Relaxed surfaces of BiBa4Sc2O6 (I4/mmm)

Miller indices refer to the conventional cell with roughly a = 4.2 Å, c = 29.7 Å. A slab's termination, or an adsorbate's site, needn't be the most stable one. Unless it was free, the lattice is the bulk crystal's, which may come from another functional.

A (001) slab with Ba6Sc4O12 beyond the crystal's formula (14 Ba, 2 Bi, 24 O and 8 Sc atoms), relaxed in r2SCAN:
48
Lattice="5.8964 0 0 0 5.8964 0 0 0 41.3095" pbc="T T F"
Ba 0 0 8.128
O 1.425 1.425 9.621
O 4.472 1.425 9.621
O 1.425 4.472 9.621
O 4.472 4.472 9.621
Sc 2.948 0 9.942
Sc 0 2.948 9.942
Ba 2.948 2.948 11.494
Ba 0 0 11.71
O 2.948 0 11.901
O 0 2.948 11.901
O 0 0 14.324
O 2.948 2.948 14.293
Ba 2.948 0 14.512
Ba 0 2.948 14.512
Sc 0 0 16.28
Sc 2.948 2.948 16.252
O 1.475 1.475 16.614
O 4.422 1.475 16.614
O 1.475 4.422 16.614
O 4.422 4.422 16.614
Ba 2.948 0 18.324
Ba 0 2.948 18.324
Bi 0 0 20.655
Bi 2.948 2.948 20.655
Ba 2.948 0 22.986
Ba 0 2.948 22.986
O 1.475 1.475 24.695
O 4.422 1.475 24.695
O 1.475 4.422 24.695
O 4.422 4.422 24.695
Sc 0 0 25.03
Sc 2.948 2.948 25.058
Ba 2.948 0 26.797
Ba 0 2.948 26.797
O 0 0 26.986
O 2.948 2.948 27.017
O 2.948 0 29.408
O 0 2.948 29.408
Ba 0 0 29.6
Ba 2.948 2.948 29.815
Sc 2.948 0 31.367
Sc 0 2.948 31.367
O 1.425 1.425 31.688
O 4.472 1.425 31.688
O 1.425 4.472 31.688
O 4.472 4.472 31.688
Ba 0 0 33.182

A (001) slab with Ba2O2 beyond the crystal's formula (6 Ba, 1 Bi, 8 O and 2 Sc atoms), relaxed in r2SCAN:
17
Lattice="4.1694 0 0 0 4.1694 0 0 0 33.7086" pbc="T T F"
Ba 0.178 0.013 8.02
O 1.719 2.098 8.206
O 0.002 0.013 10.532
Ba 2.092 2.098 10.761
Sc 0.011 0.013 12.511
O 2.098 0.013 12.837
O 0.02 2.098 12.842
Ba 2.099 2.098 14.571
Bi 0.014 0.014 16.854
Ba 2.098 2.099 19.138
O 2.098 0.02 20.866
O 0.013 2.098 20.871
Sc 0.013 0.011 21.198
Ba 2.098 2.092 22.948
O 0.013 0.002 23.176
O 2.098 1.719 25.503
Ba 0.013 0.178 25.689

A (001) slab (4 Ba, 1 Bi, 6 O and 2 Sc atoms), relaxed in r2SCAN:
13
Lattice="4.1694 0 0 0 4.1694 0 0 0 28.4213" pbc="T T F"
O 0 0 7.922
Ba 2.085 2.085 8.142
Sc 0 0 9.853
O 2.085 0 10.178
O 0 2.085 10.178
Ba 2.085 2.085 11.931
Bi 0 0 14.211
Ba 2.085 2.085 16.49
O 2.085 0 18.243
O 0 2.085 18.243
Sc 0 0 18.568
Ba 2.085 2.085 20.279
O 0 0 20.499

A (001) slab with Ba2Bi2 beyond the crystal's formula (10 Ba, 4 Bi, 12 O and 4 Sc atoms), relaxed in r2SCAN:
30
Lattice="5.8964 0 0 0 5.8964 0 0 0 35.3748" pbc="T T F"
Ba 0 0 8.376
Bi 2.948 0 10.147
Bi 0 2.948 10.147
Ba 2.948 2.948 12.429
Ba 0 0 12.471
O 1.477 1.476 14.188
O 4.42 1.476 14.188
O 1.477 4.42 14.188
O 4.42 4.42 14.188
Sc 2.948 0 14.514
Sc 0 2.948 14.515
Ba 2.948 2.948 16.244
Ba 0 0 16.254
O 2.948 0 16.484
O 0 2.948 16.484
O 0 0 18.891
O 2.948 2.948 18.891
Ba 2.948 0 19.121
Ba 0 2.948 19.131
Sc 0 0 20.861
Sc 2.948 2.948 20.86
O 1.472 1.476 21.186
O 4.425 1.476 21.186
O 1.472 4.42 21.186
O 4.425 4.42 21.186
Ba 2.948 0 22.903
Ba 0 2.948 22.946
Bi 0 0 25.227
Bi 2.948 2.948 25.228
Ba 2.948 0 26.998

A (001) slab with Ba4Sc2O6 beyond the crystal's formula (8 Ba, 1 Bi, 12 O and 4 Sc atoms), relaxed in r2SCAN:
25
Lattice="4.1694 0 0 0 4.1694 0 0 0 41.3095" pbc="T T F"
Ba 0 0 7.971
O 2.085 0 9.651
O 0 2.085 9.651
Sc 2.085 2.085 10.002
Ba 0 0 11.793
O 2.085 2.085 11.973
O 0 0 14.383
Ba 2.085 2.085 14.662
Sc 0 0 16.366
O 2.085 0 16.665
O 0 2.085 16.665
Ba 2.085 2.085 18.451
Bi 0 0 20.655
Ba 2.085 2.085 22.859
O 2.085 0 24.644
O 0 2.085 24.644
Sc 0 0 24.944
Ba 2.085 2.085 26.647
O 0 0 26.926
O 2.085 2.085 29.337
Ba 0 0 29.517
Sc 2.085 2.085 31.308
O 2.085 0 31.658
O 0 2.085 31.658
Ba 0 0 33.339
